Relaxed structures: P63/mmc Ti(10-11) on Pm-3m ScPd3(100)

3 cells of Ti(10-11) on 3 of ScPd3(100), with [2-1-1-3] along [011]; the film is strained by +3.6% and −2.0% in the plane and −1.1% along its normal. The learned potential PET-MAD placed the film on the substrate, for up to three pairs of terminations. DFT then relaxed up to 6 Å on each side of the interface, with the rest of the substrate held and the rest of the film rigid, and the same atoms of each slab alone.

The interface (Pd27Sc9Ti36), relaxed in r2SCAN+rVV10:
72
Lattice="3.9657 3.9657 0 -7.9315 3.9657 0 0 0 35.84" pbc="T T F"
Sc 0 0 6.577
Pd -1.988 1.98 6.581
Pd 1.978 1.98 6.581
Sc -3.965 3.966 6.577
Sc 0 3.966 6.577
Pd -1.988 5.946 6.581
Pd -0.001 1.98 8.498
Pd -5.949 3.965 8.498
Pd -1.983 3.965 8.498
Pd 1.983 3.965 8.498
Pd -3.967 5.946 8.498
Pd -0.001 5.946 8.498
Pd -1.984 1.984 10.49
Pd 1.982 1.984 10.49
Sc -3.966 3.964 10.512
Sc 0 3.964 10.512
Pd -1.984 5.95 10.49
Sc -3.966 7.93 10.512
Pd 0.016 1.972 12.482
Pd -5.93 3.957 12.48
Pd -1.983 3.963 12.47
Pd 1.99 3.968 12.474
Pd -3.95 5.946 12.469
Pd -0.006 5.946 12.486
Sc -0.023 3.961 14.35
Pd -1.991 1.974 14.441
Sc -3.931 3.973 14.394
Pd -5.888 5.956 14.445
Sc -3.93 7.894 14.379
Pd -1.992 5.937 14.498
Pd 0.033 1.976 16.301
Pd -0.019 5.81 16.439
Pd -5.781 4.046 16.488
Pd 2.015 3.967 16.486
Pd -2.095 3.816 16.606
Pd -3.891 6.037 16.592
Ti 0.298 0.31 18.135
Ti -1.788 5.872 18.228
Ti -0.29 3.321 18.363
Ti -2.518 1.603 18.536
Ti -4.071 4.116 18.51
Ti 2.209 2.471 18.63
Ti -0.563 1.349 20.439
Ti -2.05 3.75 20.425
Ti -3.489 6.309 20.389
Ti -5.838 4.65 20.676
Ti -0.484 6.159 20.735
Ti 0.955 3.701 20.768
Ti -2.422 1.759 22.632
Ti 2.886 3.006 22.598
Ti -3.754 4.367 22.593
Ti 0.412 1.543 22.99
Ti -0.91 4.187 22.99
Ti -2.232 6.831 22.99
Ti -4.129 2.421 24.798
Ti 1.159 3.743 24.798
Ti -5.451 5.065 24.798
Ti -1.31 2.24 25.188
Ti -2.632 4.884 25.188
Ti -3.954 7.528 25.188
Ti 0.754 1.791 26.979
Ti -5.855 3.113 26.979
Ti -0.567 4.435 26.979
Ti -3.049 2.894 27.427
Ti 2.238 4.216 27.427
Ti -4.371 5.538 27.427
Ti -0.912 2.525 29.038
Ti -7.521 3.847 29.038
Ti -2.234 5.169 29.038
Ti 1.886 2.363 29.443
Ti -4.724 3.685 29.443
Ti 0.564 5.007 29.443

The strained slab of P63/mmc Ti(10-11) alone (Ti36), relaxed in r2SCAN+rVV10:
36
Lattice="3.9657 3.9657 0 -7.9315 3.9657 0 0 0 25.6" pbc="T T F"
Ti 0.054 2.61 7.188
Ti -6.555 3.933 7.188
Ti -1.269 5.252 7.187
Ti -3.766 3.658 7.597
Ti 1.523 4.982 7.597
Ti -5.086 6.304 7.597
Ti -0.309 0.741 9.275
Ti -1.632 3.384 9.276
Ti -2.952 6.031 9.275
Ti 1.189 3.128 9.684
Ti -5.419 4.451 9.684
Ti -0.133 5.77 9.684
Ti -2.056 1.359 11.505
Ti -3.378 4.003 11.505
Ti -4.7 6.647 11.505
Ti 0.753 1.179 11.893
Ti -0.569 3.822 11.893
Ti -1.891 6.466 11.893
Ti -3.788 2.057 13.701
Ti 1.5 3.379 13.701
Ti -5.11 4.701 13.701
Ti -0.969 1.876 14.091
Ti -2.291 4.52 14.091
Ti -3.613 7.164 14.091
Ti 1.096 1.427 15.882
Ti -0.226 4.071 15.882
Ti -1.548 6.715 15.882
Ti -2.708 2.53 16.33
Ti 2.58 3.852 16.33
Ti -4.03 5.174 16.33
Ti -0.57 2.161 17.941
Ti -1.892 4.805 17.941
Ti -3.214 7.449 17.941
Ti -4.383 3.321 18.346
Ti 0.905 4.643 18.346
Ti -5.705 5.965 18.346

The interface (Pd27Sc9Ti36), relaxed in r2SCAN+rVV10:
72
Lattice="3.9657 3.9657 0 -7.9315 3.9657 0 0 0 38.4" pbc="T T F"
Pd -3.967 1.983 7.646
Pd -0.001 1.983 7.646
Pd -5.951 3.967 7.645
Pd -1.985 3.967 7.645
Pd 1.981 3.967 7.645
Pd -3.967 5.949 7.646
Sc 0 0.001 9.502
Sc -3.965 3.966 9.502
Sc 0 3.966 9.502
Pd -1.984 1.985 9.575
Pd 1.982 1.985 9.575
Pd -1.984 5.95 9.575
Pd -3.966 1.983 11.534
Pd 0 1.983 11.534
Pd -5.95 3.966 11.534
Pd -1.984 3.966 11.534
Pd 1.981 3.966 11.534
Pd -3.966 5.949 11.534
Sc 0 0.004 13.448
Sc -3.973 3.958 13.443
Sc 0.01 3.967 13.447
Pd -1.985 1.98 13.51
Pd 1.983 1.985 13.512
Pd -1.981 5.945 13.505
Pd -0.007 1.96 15.499
Pd -5.92 3.962 15.494
Pd -1.973 3.958 15.472
Pd 1.953 3.97 15.503
Pd -0.007 5.948 15.511
Pd -3.948 5.975 15.472
Sc -0.115 3.895 17.309
Sc -3.822 4.069 17.272
Sc -3.973 7.914 17.299
Pd -5.94 5.93 17.525
Pd -2.066 1.891 17.642
Pd -1.873 6.052 17.649
Ti -5.64 4.261 19.563
Ti -3.837 1.955 19.658
Ti 1.636 3.256 19.716
Ti -0.663 1.623 19.88
Ti -2.132 4.178 19.936
Ti -3.716 6.462 19.963
Ti 1.321 1.356 21.804
Ti -0.098 3.818 21.777
Ti -1.543 6.369 21.813
Ti -3.937 4.725 22.05
Ti -2.51 2.24 22.107
Ti 2.855 3.685 22.142
Ti -0.508 1.794 24.002
Ti -1.847 4.407 23.975
Ti -3.141 7.022 23.992
Ti -4.29 2.906 24.363
Ti 0.998 4.228 24.363
Ti -5.612 5.549 24.363
Ti -2.221 2.462 26.171
Ti 3.066 3.784 26.171
Ti -3.543 5.106 26.171
Ti 0.598 2.281 26.561
Ti -6.012 3.603 26.561
Ti -0.724 4.925 26.561
Ti -3.947 3.154 28.352
Ti 1.34 4.476 28.352
Ti -5.269 5.798 28.352
Ti 0.18 0.291 28.8
Ti -1.142 2.935 28.8
Ti -2.464 5.579 28.8
Ti 0.996 2.566 30.411
Ti -5.614 3.888 30.411
Ti -0.326 5.21 30.411
Ti -1.494 1.082 30.816
Ti -2.816 3.726 30.816
Ti -4.138 6.37 30.816
